Relaxed structures from a DFT study of these cases:
- (cyclopentadienyl)indium adsorbed on a full inhibitor layer of (dimethylamino)trimethylsilane (bound by SiMe3(NMe2) + H* → SiC3H9* + C2H7N; 2.8 per nm²) on amorphous SiO2 with 4.1 OH per nm²
- the reaction O-H* + InCp → O-In* + CpH (InCp = (cyclopentadienyl)indium) at a full inhibitor layer of (dimethylamino)trimethylsilane (bound by SiMe3(NMe2) + H* → SiC3H9* + C2H7N; 2.8 per nm²) on amorphous SiO2 with 4.1 OH per nm²
- the reaction O-[C3H9Si]* + InCp → O-In* + [C3H9Si]C5H5 (InCp = (cyclopentadienyl)indium) at a full inhibitor layer of (dimethylamino)trimethylsilane (bound by SiMe3(NMe2) + H* → SiC3H9* + C2H7N; 2.8 per nm²) on amorphous SiO2 with 4.1 OH per nm²
- (cyclopentadienyl)indium adsorbed on a full inhibitor layer of (dimethylamino)trimethylsilane (bound by SiMe3(NMe2) + H* → SiC3H9* + C2H7N; 2.8 per nm²), less one molecule per cell, on amorphous SiO2 with 4.1 OH per nm²
- the reaction O-H* + InCp → O-In* + CpH (InCp = (cyclopentadienyl)indium) at a full inhibitor layer of (dimethylamino)trimethylsilane (bound by SiMe3(NMe2) + H* → SiC3H9* + C2H7N; 2.8 per nm²), less one molecule per cell, on amorphous SiO2 with 4.1 OH per nm²
- the reaction O-[C3H9Si]* + InCp → O-In* + [C3H9Si]C5H5 (InCp = (cyclopentadienyl)indium) at a full inhibitor layer of (dimethylamino)trimethylsilane (bound by SiMe3(NMe2) + H* → SiC3H9* + C2H7N; 2.8 per nm²), less one molecule per cell, on amorphous SiO2 with 4.1 OH per nm²

They can include metastable forms and reference structures, such as a clean host or a free molecule. Learned potentials proposed many of the starting structures, and made any amorphous part.

A slab (C14H41InO60Si32), relaxed in r2SCAN+rVV10 with the first 34 atoms held:
148
Lattice="12.0481 0 0 -0.1842 12.0409 0 0 0 27.5" pbc="T T F"
H 6.495 8.504 6
H 1.397 2.37 6.221
H 5.891 4.253 6.189
H 11.44 11.547 6.235
O 0.269 11.591 6.618
O 0.771 2.226 6.933
O 8.161 3.645 7.092
H 10.633 4.226 7.212
Si 6.606 3.958 7.436
Si 6.571 8.685 7.449
Si 0.771 0.764 7.654
O 7.192 10.182 7.743
H 2.94 4.14 7.884
Si 9.444 3.98 8.027
O 5.941 2.668 8.148
O 7.549 7.546 8.092
O 5.076 8.57 8.086
O 2.237 0.405 8.21
O 6.488 5.182 8.481
O 9.145 0.083 8.704
O 11.695 0.874 8.784
O 9.067 5.368 8.81
O 3.884 10.753 8.875
O 9.703 2.679 8.951
Si 7.654 6.183 8.968
Si 7.948 10.878 9
Si 3.326 0.06 9.347
Si 10.2 1.178 9.301
Si 4.285 9.267 9.312
O 8.806 9.659 9.647
O 2.968 8.441 9.835
O 6.863 11.426 10.101
O 5.329 9.28 10.562
O 2.308 11.819 10.685
Si 3.014 4.302 9.328
O 3.037 5.899 9.452
O 4.471 1.161 9.661
Si 5.357 2.515 9.657
O 4.375 3.741 9.993
O 1.797 3.616 10.15
O 7.286 6.454 10.515
Si 2.862 7.019 10.569
O 6.544 2.637 10.759
O 10.338 1.097 10.908
Si 9.211 9.477 11.212
O 1.418 6.78 11.266
O 10.691 10.013 11.503
O 11.738 3.274 11.554
O 4.142 7.036 11.582
O 9.043 3.184 11.747
Si 1.306 3.324 11.669
O 9.008 7.958 11.703
Si 7.113 11.474 11.72
Si 10.452 2.371 11.917
Si 7.668 7.078 11.943
Si 4.971 8.406 11.919
Si 7.602 2.461 11.967
Si 1.996 0.294 12.131
O 7.899 0.878 12.071
O 8.201 10.365 12.092
O 1.973 1.928 12.201
O 0.312 11.832 12.372
O 6.41 7.967 12.53
O 1.712 4.581 12.645
Si 1.184 6.127 12.739
Si 11.381 10.64 12.827
O 5.914 11.213 12.783
O 3.984 9.253 12.876
O 7.972 5.948 13.047
O 11.721 6.14 13.324
O 2.742 11.621 13.257
O 10.696 1.875 13.424
O 7.069 2.874 13.44
O 0.19 9.394 13.41
O 1.944 7.214 13.697
O 10.306 11.315 13.854
Si 3.354 10.285 13.956
Si 1.133 8.48 14.361
Si 5.932 11.323 14.429
Si 10.212 0.763 14.496
H 4.315 3.426 14.583
Si 8.33 6.173 14.623
H 5.25 4.926 14.666
O 9.698 7.047 14.701
O 6.087 0.849 14.806
O 8.665 1.149 14.822
Si 7.26 1.953 14.781
Si 11.224 6.545 14.843
H 6.627 7.588 14.803
H 1.89 1.74 14.923
O 2.272 9.499 14.884
O 4.524 10.731 14.956
O 7.129 10.533 15.145
H 0.867 3.158 15.216
C 4.642 4.23 15.249
O 7.103 6.948 15.344
O 8.7 4.812 15.403
O 0.118 7.763 15.407
H 3.754 4.767 15.589
C 1.413 2.343 15.699
H 8.029 4.17 15.726
O 11.022 0.87 15.862
H 10.527 4.801 15.925
O 11.359 5.3 15.863
O 7.036 2.917 16.063
H 2.21 2.792 16.296
H 9.286 8.608 16.354
H 9.984 10.228 16.372
H 3.284 7.445 16.573
H 1.292 11.21 16.559
Si 5.594 3.57 16.704
Si 0.279 1.334 16.771
H 1.719 5.253 16.771
C 9.24 9.58 16.842
Si 7.547 10.326 16.765
H 4.366 1.411 16.946
H 6.185 8.265 17.146
H 8.565 0.574 17.335
H 6.651 5.7 17.414
C 0.916 11.821 17.383
H 6.812 0.467 17.547
C 3.017 6.928 17.484
H 5.259 9.738 17.472
C 4.662 2.232 17.602
C 2.216 5.763 17.584
C 6.242 9.268 17.568
C 7.567 11.964 17.658
H 11.326 3.318 17.879
C 6.137 4.871 17.903
H 9.529 9.449 17.889
H 1.949 0.013 18.033
H 3.758 2.673 18.034
H 0.213 11.211 17.956
C 11.678 2.335 18.199
H 5.25 1.827 18.428
H 5.262 5.282 18.415
H 6.459 9.166 18.635
H 10.851 1.818 18.692
H 6.802 4.443 18.659
In 0.824 7.657 18.677
H 7.702 11.766 18.726
C 3.44 7.28 18.791
H 0.412 2.491 18.945
C 2.149 5.397 18.951
H 4.082 8.111 19.043
H 1.611 4.551 19.355
C 2.907 6.334 19.694
H 3.057 6.323 20.764

A slab (C9H36O60Si32), relaxed in r2SCAN+rVV10 with the first 34 atoms held:
137
Lattice="12.0481 0 0 -0.1842 12.0409 0 0 0 27.5" pbc="T T F"
H 6.495 8.504 6
H 1.397 2.37 6.221
H 5.891 4.253 6.189
H 11.44 11.547 6.235
O 0.269 11.591 6.618
O 0.771 2.226 6.933
O 8.161 3.645 7.092
H 10.633 4.226 7.212
Si 6.606 3.958 7.436
Si 6.571 8.685 7.449
Si 0.771 0.764 7.654
O 7.192 10.182 7.743
H 2.94 4.14 7.884
Si 9.444 3.98 8.027
O 5.941 2.668 8.148
O 7.549 7.546 8.092
O 5.076 8.57 8.086
O 2.237 0.405 8.21
O 6.488 5.182 8.481
O 9.145 0.083 8.704
O 11.695 0.874 8.784
O 9.067 5.368 8.81
O 3.884 10.753 8.875
O 9.703 2.679 8.951
Si 7.654 6.183 8.968
Si 7.948 10.878 9
Si 3.326 0.06 9.347
Si 10.2 1.178 9.301
Si 4.285 9.267 9.312
O 8.806 9.659 9.647
O 2.968 8.441 9.835
O 6.863 11.426 10.101
O 5.329 9.28 10.562
O 2.308 11.819 10.685
Si 3.013 4.303 9.329
O 3.032 5.898 9.462
O 4.471 1.161 9.661
Si 5.357 2.515 9.657
O 4.375 3.742 9.99
O 1.798 3.613 10.153
O 7.289 6.451 10.516
Si 2.857 7.023 10.577
O 6.542 2.635 10.764
O 10.34 1.097 10.906
Si 9.218 9.474 11.207
O 1.414 6.784 11.278
O 10.705 10.001 11.478
O 11.741 3.276 11.564
O 4.138 7.042 11.589
O 9.047 3.183 11.741
Si 1.31 3.329 11.674
O 9.01 7.958 11.701
Si 7.121 11.471 11.718
Si 10.455 2.37 11.916
Si 7.671 7.079 11.943
Si 4.972 8.41 11.922
Si 7.607 2.46 11.965
Si 1.997 0.298 12.131
O 7.904 0.876 12.075
O 8.213 10.366 12.087
O 1.974 1.933 12.208
O 0.311 11.835 12.366
O 6.412 7.965 12.53
O 1.721 4.586 12.646
Si 1.19 6.133 12.755
Si 11.388 10.63 12.803
O 5.925 11.206 12.782
O 3.992 9.262 12.881
O 7.985 5.954 13.05
O 2.747 11.632 13.254
O 10.69 1.864 13.421
O 7.095 2.873 13.446
O 11.736 6.131 13.364
O 0.206 9.394 13.386
O 1.953 7.225 13.705
O 10.284 11.29 13.807
Si 3.357 10.297 13.957
Si 1.142 8.497 14.362
Si 5.939 11.318 14.427
Si 10.224 0.727 14.476
H 4.273 3.523 14.609
Si 8.353 6.172 14.623
H 5.249 4.993 14.717
O 9.711 7.056 14.714
O 6.11 0.846 14.8
Si 7.285 1.945 14.781
H 6.634 7.563 14.821
O 8.692 1.144 14.85
Si 11.243 6.571 14.878
O 2.272 9.523 14.887
H 0.637 3.244 15.024
O 4.525 10.748 14.957
H 1.878 1.99 15.194
O 7.126 10.521 15.152
C 4.642 4.292 15.294
O 8.729 4.807 15.398
O 7.115 6.922 15.355
O 0.127 7.803 15.415
C 1.189 2.638 15.744
H 8.051 4.174 15.712
H 3.773 4.838 15.67
O 11.1 0.756 15.807
O 11.393 5.364 15.936
H 10.585 4.835 16.01
O 7.042 2.912 16.06
H 1.785 3.326 16.348
H 9.275 8.612 16.374
H 9.961 10.235 16.404
Si 5.606 3.552 16.703
H 4.393 1.389 16.848
Si 0.04 1.633 16.806
Si 7.52 10.309 16.776
C 9.218 9.58 16.866
H 6.187 8.233 17.127
H 1.433 11.81 17.186
H 10.168 3.122 17.296
H 8.504 0.564 17.356
H 6.751 0.439 17.547
C 4.629 2.206 17.533
H 6.719 5.63 17.466
H 5.229 9.684 17.462
C 6.22 9.232 17.561
C 7.51 11.946 17.671
C 0.987 0.396 17.822
H 3.683 2.624 17.888
C 10.983 2.683 17.881
C 6.166 4.817 17.938
H 9.503 9.447 17.914
H 5.151 1.794 18.4
H 11.527 3.501 18.357
H 5.304 5.259 18.445
H 0.124 11.78 18.371
H 1.638 0.889 18.549
H 6.43 9.124 18.63
H 10.52 2.078 18.665
H 6.802 4.36 18.7
H 7.635 11.753 18.741

A slab (C14H41InO60Si32), relaxed in r2SCAN+rVV10 with the first 34 atoms held:
148
Lattice="12.0481 0 0 -0.1842 12.0409 0 0 0 27.5" pbc="T T F"
H 6.495 8.504 6
H 1.397 2.37 6.221
H 5.891 4.253 6.189
H 11.44 11.547 6.235
O 0.269 11.591 6.618
O 0.771 2.226 6.933
O 8.161 3.645 7.092
H 10.633 4.226 7.212
Si 6.606 3.958 7.436
Si 6.571 8.685 7.449
Si 0.771 0.764 7.654
O 7.192 10.182 7.743
H 2.94 4.14 7.884
Si 9.444 3.98 8.027
O 5.941 2.668 8.148
O 7.549 7.546 8.092
O 5.076 8.57 8.086
O 2.237 0.405 8.21
O 6.488 5.182 8.481
O 9.145 0.083 8.704
O 11.695 0.874 8.784
O 9.067 5.368 8.81
O 3.884 10.753 8.875
O 9.703 2.679 8.951
Si 7.654 6.183 8.968
Si 7.948 10.878 9
Si 3.326 0.06 9.347
Si 10.2 1.178 9.301
Si 4.285 9.267 9.312
O 8.806 9.659 9.647
O 2.968 8.441 9.835
O 6.863 11.426 10.101
O 5.329 9.28 10.562
O 2.308 11.819 10.685
Si 3.011 4.303 9.325
O 3.045 5.899 9.443
O 4.472 1.16 9.661
Si 5.353 2.516 9.654
O 4.371 3.739 9.991
O 1.793 3.614 10.143
O 7.297 6.447 10.518
Si 2.858 7.015 10.564
O 6.543 2.64 10.75
O 10.328 1.1 10.909
O 1.41 6.761 11.244
Si 9.209 9.493 11.219
O 10.674 10.049 11.542
O 11.741 3.26 11.553
O 4.142 7.031 11.575
O 9.038 3.19 11.745
Si 1.309 3.32 11.665
O 9.013 7.972 11.701
Si 7.104 11.481 11.719
Si 10.447 2.375 11.919
Si 7.68 7.084 11.939
Si 4.973 8.398 11.912
Si 7.596 2.469 11.959
Si 1.992 0.291 12.128
O 7.888 0.885 12.077
O 8.19 10.372 12.099
O 1.984 1.926 12.194
O 0.299 11.856 12.383
O 6.417 7.968 12.519
O 1.718 4.576 12.635
Si 1.169 6.119 12.724
O 5.901 11.223 12.776
O 4 9.248 12.874
Si 11.375 10.668 12.865
O 8.001 5.974 13.06
O 2.728 11.599 13.249
O 11.716 6.127 13.316
O 10.67 1.894 13.434
O 7.049 2.893 13.426
O 0.186 9.424 13.44
O 1.938 7.214 13.663
O 10.33 11.358 13.926
Si 3.346 10.266 13.951
Si 1.124 8.462 14.358
Si 5.906 11.333 14.419
Si 10.181 0.813 14.532
H 4.197 3.307 14.587
Si 8.335 6.252 14.63
H 1.817 1.452 14.749
H 4.984 4.886 14.692
H 6.721 7.783 14.727
O 6.048 0.862 14.792
O 8.623 1.183 14.832
Si 7.211 1.972 14.767
O 9.749 7.006 14.775
Si 11.28 6.451 14.889
O 2.287 9.459 14.875
O 4.505 10.737 14.954
O 7.104 10.551 15.145
C 4.453 4.122 15.268
O 7.13 7.116 15.29
H 1.081 2.924 15.394
O 0.134 7.744 15.408
O 8.525 4.884 15.48
H 3.517 4.561 15.62
C 1.535 1.966 15.668
H 7.795 4.248 15.665
O 11.452 5.207 15.84
O 10.926 1.018 15.936
O 6.938 2.946 16.035
H 0.411 10.663 16.043
H 2.454 2.177 16.215
H 9.227 8.605 16.356
H 9.921 10.219 16.396
Si 0.351 0.986 16.706
Si 5.488 3.546 16.701
Si 7.492 10.333 16.77
H 3.39 6.967 16.909
C 9.175 9.569 16.857
C 0.63 11.243 16.939
H 4.469 1.306 17.101
H 1.502 5.05 17.106
H 6.086 8.303 17.115
H 1.692 11.116 17.16
In 10.136 4.451 17.321
H 6.446 5.766 17.252
H 8.554 0.56 17.351
H 1.874 7.656 17.43
H 6.797 0.499 17.533
H 5.188 9.785 17.476
C 6.162 9.294 17.56
C 4.683 2.197 17.696
C 2.643 6.925 17.715
C 7.534 11.972 17.661
C 6 4.939 17.808
H 0.058 10.802 17.758
C 2.053 5.561 17.883
H 9.46 9.428 17.904
H 3.742 2.574 18.105
H 5.128 5.331 18.34
C 0.195 1.768 18.39
H 0.233 2.859 18.364
H 5.314 1.907 18.54
H 6.719 4.598 18.557
H 6.379 9.165 18.625
H 7.645 11.775 18.732
H 11.325 1.472 18.902
H 1.039 1.433 19.003
C 2.271 5.148 19.149
C 3.234 7.223 19.054
H 3.762 8.135 19.292
H 1.947 4.21 19.581
C 3.003 6.181 19.876
H 3.308 6.104 20.911

A slab (C9H35InO60Si32), relaxed in r2SCAN+rVV10 with the first 34 atoms held:
137
Lattice="12.0481 0 0 -0.1842 12.0409 0 0 0 27.5" pbc="T T F"
H 6.495 8.504 6
H 1.397 2.37 6.221
H 5.891 4.253 6.189
H 11.44 11.547 6.235
O 0.269 11.591 6.618
O 0.771 2.226 6.933
O 8.161 3.645 7.092
H 10.633 4.226 7.212
Si 6.606 3.958 7.436
Si 6.571 8.685 7.449
Si 0.771 0.764 7.654
O 7.192 10.182 7.743
H 2.94 4.14 7.884
Si 9.444 3.98 8.027
O 5.941 2.668 8.148
O 7.549 7.546 8.092
O 5.076 8.57 8.086
O 2.237 0.405 8.21
O 6.488 5.182 8.481
O 9.145 0.083 8.704
O 11.695 0.874 8.784
O 9.067 5.368 8.81
O 3.884 10.753 8.875
O 9.703 2.679 8.951
Si 7.654 6.183 8.968
Si 7.948 10.878 9
Si 3.326 0.06 9.347
Si 10.2 1.178 9.301
Si 4.285 9.267 9.312
O 8.806 9.659 9.647
O 2.968 8.441 9.835
O 6.863 11.426 10.101
O 5.329 9.28 10.562
O 2.308 11.819 10.685
Si 3.009 4.301 9.326
O 3.029 5.896 9.447
O 4.47 1.162 9.661
Si 5.351 2.518 9.652
O 4.373 3.744 9.989
O 1.799 3.598 10.146
O 7.299 6.445 10.519
Si 2.85 7.016 10.567
O 6.545 2.645 10.742
O 10.326 1.099 10.909
Si 9.212 9.494 11.218
O 1.401 6.764 11.25
O 11.743 3.256 11.548
O 10.679 10.042 11.543
O 4.138 7.028 11.573
O 9.038 3.194 11.743
Si 1.311 3.315 11.668
O 9.013 7.972 11.7
Si 7.108 11.484 11.718
Si 10.446 2.376 11.915
Si 7.682 7.083 11.938
Si 4.974 8.393 11.907
Si 7.596 2.474 11.952
Si 1.996 0.288 12.135
O 7.888 0.891 12.071
O 8.195 10.377 12.097
O 1.986 1.925 12.215
O 0.299 11.861 12.38
O 6.417 7.963 12.518
O 1.712 4.574 12.635
Si 1.159 6.116 12.73
O 5.907 11.228 12.777
O 4.009 9.25 12.865
Si 11.38 10.668 12.864
O 8.002 5.975 13.062
O 11.709 6.122 13.334
O 2.726 11.59 13.258
O 10.668 1.897 13.432
O 7.036 2.902 13.414
O 0.208 9.438 13.44
O 1.932 7.207 13.665
O 10.325 11.359 13.915
Si 3.359 10.257 13.951
Si 1.133 8.464 14.362
Si 5.913 11.34 14.42
Si 10.167 0.812 14.519
Si 8.332 6.261 14.631
H 4.117 3.313 14.658
H 4.948 4.871 14.716
H 6.689 7.759 14.727
O 6.035 0.87 14.789
O 8.608 1.188 14.807
Si 7.199 1.978 14.751
O 9.739 7.026 14.774
Si 11.273 6.478 14.901
O 2.32 9.429 14.873
H 1.588 2.178 15.043
O 4.52 10.729 14.953
O 7.123 10.576 15.145
C 4.418 4.129 15.32
O 7.119 7.109 15.294
O 0.125 7.769 15.408
O 8.527 4.891 15.482
H 1.052 11.331 15.459
H 7.792 4.257 15.654
H 3.506 4.599 15.694
O 10.886 1.017 15.933
O 11.434 5.256 15.881
O 6.93 2.956 16.021
H 0.776 3.396 16.02
C 1.293 2.435 16.066
H 9.958 10.228 16.312
H 9.262 8.617 16.38
C 0.92 11.483 16.529
H 2.211 2.569 16.639
Si 5.49 3.534 16.715
Si 0.263 1.066 16.782
C 9.226 9.606 16.832
Si 7.54 10.366 16.763
H 0.342 10.639 16.913
H 1.915 11.445 16.979
H 4.437 1.311 17.093
H 6.156 8.332 17.131
H 8.616 0.591 17.34
In 10.129 4.396 17.29
H 6.43 5.76 17.275
H 6.856 0.538 17.506
H 5.25 9.803 17.506
C 6.229 9.323 17.577
C 7.59 12.008 17.647
C 4.711 2.169 17.71
C 6.011 4.921 17.833
H 9.544 9.52 17.875
H 3.805 2.542 18.195
H 5.147 5.295 18.388
H 5.383 1.829 18.5
C 11.9 1.282 18.584
H 6.752 4.582 18.562
H 6.462 9.198 18.638
H 7.689 11.817 18.72
H 11.423 2.233 18.824
H 11.228 0.484 18.908
H 0.766 1.207 19.18

A slab (C9H36O60Si32), relaxed in r2SCAN+rVV10 with the first 34 atoms held:
137
Lattice="12.0481 0 0 -0.1842 12.0409 0 0 0 27.5" pbc="T T F"
H 6.495 8.504 6
H 1.397 2.37 6.221
H 5.891 4.253 6.189
H 11.44 11.547 6.235
O 0.269 11.591 6.618
O 0.771 2.226 6.933
O 8.161 3.645 7.092
H 10.633 4.226 7.212
Si 6.606 3.958 7.436
Si 6.571 8.685 7.449
Si 0.771 0.764 7.654
O 7.192 10.182 7.743
H 2.94 4.14 7.884
Si 9.444 3.98 8.027
O 5.941 2.668 8.148
O 7.549 7.546 8.092
O 5.076 8.57 8.086
O 2.237 0.405 8.21
O 6.488 5.182 8.481
O 9.145 0.083 8.704
O 11.695 0.874 8.784
O 9.067 5.368 8.81
O 3.884 10.753 8.875
O 9.703 2.679 8.951
Si 7.654 6.183 8.968
Si 7.948 10.878 9
Si 3.326 0.06 9.347
Si 10.2 1.178 9.301
Si 4.285 9.267 9.312
O 8.806 9.659 9.647
O 2.968 8.441 9.835
O 6.863 11.426 10.101
O 5.329 9.28 10.562
O 2.308 11.819 10.685
Si 3.014 4.302 9.327
O 3.041 5.898 9.452
O 4.471 1.16 9.661
Si 5.356 2.515 9.656
O 4.374 3.74 9.991
O 1.797 3.615 10.149
O 7.289 6.453 10.515
Si 2.86 7.019 10.569
O 6.543 2.637 10.759
O 10.337 1.099 10.907
Si 9.212 9.479 11.212
O 1.414 6.774 11.259
O 10.692 10.013 11.502
O 11.739 3.275 11.556
O 4.138 7.038 11.584
O 9.042 3.186 11.746
Si 1.307 3.325 11.669
O 9.007 7.961 11.704
Si 7.114 11.476 11.719
Si 10.452 2.373 11.916
Si 7.671 7.078 11.943
Si 4.971 8.405 11.919
Si 7.602 2.463 11.965
Si 1.994 0.294 12.13
O 7.9 0.88 12.072
O 8.202 10.367 12.092
O 1.971 1.928 12.202
O 0.309 11.832 12.372
O 6.41 7.962 12.531
O 1.717 4.582 12.642
Si 1.185 6.129 12.736
Si 11.379 10.639 12.826
O 5.915 11.216 12.781
O 3.991 9.257 12.878
O 7.984 5.95 13.045
O 11.727 6.134 13.333
O 2.74 11.622 13.256
O 10.69 1.877 13.424
O 7.071 2.876 13.44
O 0.184 9.395 13.416
O 1.946 7.222 13.685
O 10.299 11.315 13.847
Si 3.352 10.286 13.956
Si 1.133 8.482 14.362
Si 5.927 11.325 14.427
Si 10.209 0.761 14.493
Si 8.351 6.158 14.62
H 4.241 3.518 14.681
O 9.713 7.035 14.716
O 6.084 0.852 14.805
O 8.664 1.149 14.827
Si 7.259 1.951 14.776
H 5.197 5.002 14.79
H 6.629 7.546 14.816
H 1.888 1.801 14.943
Si 11.243 6.539 14.858
O 2.27 9.504 14.883
O 4.519 10.74 14.956
O 7.122 10.534 15.145
H 0.812 3.19 15.188
C 4.608 4.285 15.368
O 8.723 4.789 15.387
O 7.115 6.911 15.354
O 0.134 7.759 15.414
C 1.373 2.403 15.696
H 8.046 4.159 15.712
H 3.735 4.815 15.76
O 11.023 0.86 15.857
H 10.568 4.778 15.925
O 11.389 5.293 15.874
O 7.029 2.916 16.059
H 2.14 2.893 16.3
H 9.275 8.609 16.334
H 9.97 10.229 16.375
H 1.334 11.286 16.562
Si 5.615 3.552 16.748
Si 0.261 1.37 16.767
C 9.227 9.573 16.836
Si 7.533 10.316 16.764
H 4.414 1.383 16.943
H 6.169 8.26 17.101
H 8.561 0.552 17.352
C 0.954 11.893 17.387
H 6.804 0.463 17.532
H 6.727 5.644 17.471
H 5.25 9.72 17.496
C 4.684 2.197 17.62
C 6.233 9.247 17.558
C 7.551 11.951 17.662
H 11.121 3.267 17.829
H 9.515 9.428 17.881
H 1.991 0.121 18.015
H 3.76 2.609 18.034
C 6.205 4.822 17.963
H 0.286 11.264 17.981
C 11.613 2.358 18.181
H 5.256 1.783 18.452
H 5.358 5.249 18.506
H 6.468 9.107 18.617
H 10.882 1.772 18.744
H 6.879 4.372 18.697
H 7.664 11.754 18.732
H 0.353 2.661 18.875

A slab (C14H41InO60Si32), relaxed in r2SCAN+rVV10 with the first 34 atoms held:
148
Lattice="12.0481 0 0 -0.1842 12.0409 0 0 0 27.5" pbc="T T F"
H 6.495 8.504 6
H 1.397 2.37 6.221
H 5.891 4.253 6.189
H 11.44 11.547 6.235
O 0.269 11.591 6.618
O 0.771 2.226 6.933
O 8.161 3.645 7.092
H 10.633 4.226 7.212
Si 6.606 3.958 7.436
Si 6.571 8.685 7.449
Si 0.771 0.764 7.654
O 7.192 10.182 7.743
H 2.94 4.14 7.884
Si 9.444 3.98 8.027
O 5.941 2.668 8.148
O 7.549 7.546 8.092
O 5.076 8.57 8.086
O 2.237 0.405 8.21
O 6.488 5.182 8.481
O 9.145 0.083 8.704
O 11.695 0.874 8.784
O 9.067 5.368 8.81
O 3.884 10.753 8.875
O 9.703 2.679 8.951
Si 7.654 6.183 8.968
Si 7.948 10.878 9
Si 3.326 0.06 9.347
Si 10.2 1.178 9.301
Si 4.285 9.267 9.312
O 8.806 9.659 9.647
O 2.968 8.441 9.835
O 6.863 11.426 10.101
O 5.329 9.28 10.562
O 2.308 11.819 10.685
Si 3.011 4.3 9.329
O 3.037 5.897 9.457
O 4.473 1.161 9.663
Si 5.361 2.517 9.661
O 4.371 3.739 9.989
O 1.794 3.616 10.155
O 7.291 6.437 10.521
Si 2.862 7.02 10.572
O 6.544 2.657 10.766
O 10.349 1.097 10.905
Si 9.208 9.475 11.212
O 1.422 6.775 11.275
O 10.696 9.989 11.5
O 11.737 3.27 11.573
O 4.14 7.042 11.588
Si 1.303 3.318 11.674
O 9.004 7.956 11.696
Si 7.121 11.489 11.721
O 9.054 3.187 11.774
Si 10.455 2.357 11.929
Si 7.667 7.077 11.942
Si 4.974 8.409 11.918
O 7.931 0.888 12.014
Si 7.605 2.465 11.974
Si 1.994 0.289 12.127
O 8.202 10.369 12.095
O 1.966 1.921 12.205
O 0.314 11.81 12.356
O 6.419 7.987 12.513
O 1.711 4.571 12.656
Si 1.19 6.12 12.746
Si 11.414 10.597 12.813
O 5.933 11.282 12.811
O 4.012 9.263 12.892
O 7.96 5.986 13.088
O 2.735 11.609 13.25
O 11.728 6.152 13.331
O 10.714 1.825 13.425
O 0.24 9.354 13.376
O 7.074 2.842 13.454
O 1.974 7.186 13.71
O 10.366 11.248 13.878
Si 3.361 10.29 13.963
Si 1.164 8.457 14.362
Si 10.208 0.699 14.474
Si 5.924 11.378 14.459
Si 8.292 6.341 14.648
O 8.641 0.998 14.709
O 9.708 7.144 14.685
H 6.754 7.947 14.698
Si 7.317 1.954 14.818
Si 11.209 6.574 14.839
O 6.101 0.883 14.915
H 3.823 4.072 14.925
O 2.29 9.488 14.892
H 1.886 1.071 14.956
O 4.51 10.778 14.963
H 4.079 5.809 15.097
H 1.226 2.696 15.18
O 7.087 10.513 15.165
O 7.108 7.258 15.273
H 5.421 4.682 15.355
O 0.147 7.755 15.414
C 4.351 4.833 15.509
O 8.536 5.055 15.577
C 1.572 1.801 15.704
H 7.941 4.241 15.664
O 11.256 5.306 15.842
O 10.933 0.861 15.891
H 10.371 4.909 15.925
O 7.338 2.93 16.073
H 2.464 2.067 16.276
H 9.851 9.934 16.264
H 9.077 8.417 16.714
H 0.823 10.776 16.705
Si 0.248 1.093 16.798
Si 7.461 10.296 16.783
H 1.455 4.404 16.889
C 9.118 9.482 16.936
H 5.877 8.443 17.01
H 8.607 0.488 17.265
H 4.957 2.456 17.327
Si 3.886 4.707 17.31
H 1.82 6.073 17.269
H 6.858 6.058 17.392
H 6.831 0.488 17.506
C 2.065 5.04 17.531
C 0.578 11.489 17.495
C 6.076 9.351 17.576
H 5.162 9.948 17.604
C 7.57 11.959 17.645
H 4.403 6.999 17.745
H 11.5 3.228 17.777
H 9.482 9.601 17.96
C 4.402 3.057 18.053
H 11.828 11.053 18.101
H 1.463 11.589 18.128
C 11.819 2.259 18.169
In 7.891 3.036 18.171
C 6.242 5.957 18.275
C 4.776 6.118 18.278
H 3.543 2.47 18.385
H 1.744 4.875 18.562
H 6.326 9.053 18.598
H 7.712 11.79 18.716
H 11.002 1.839 18.763
H 0.609 2.441 18.846
H 5.026 3.225 18.938
C 6.657 5.726 19.554
C 4.404 6.034 19.704
H 7.679 5.578 19.876
H 3.396 6.141 20.078
C 5.515 5.76 20.436
H 5.552 5.599 21.505
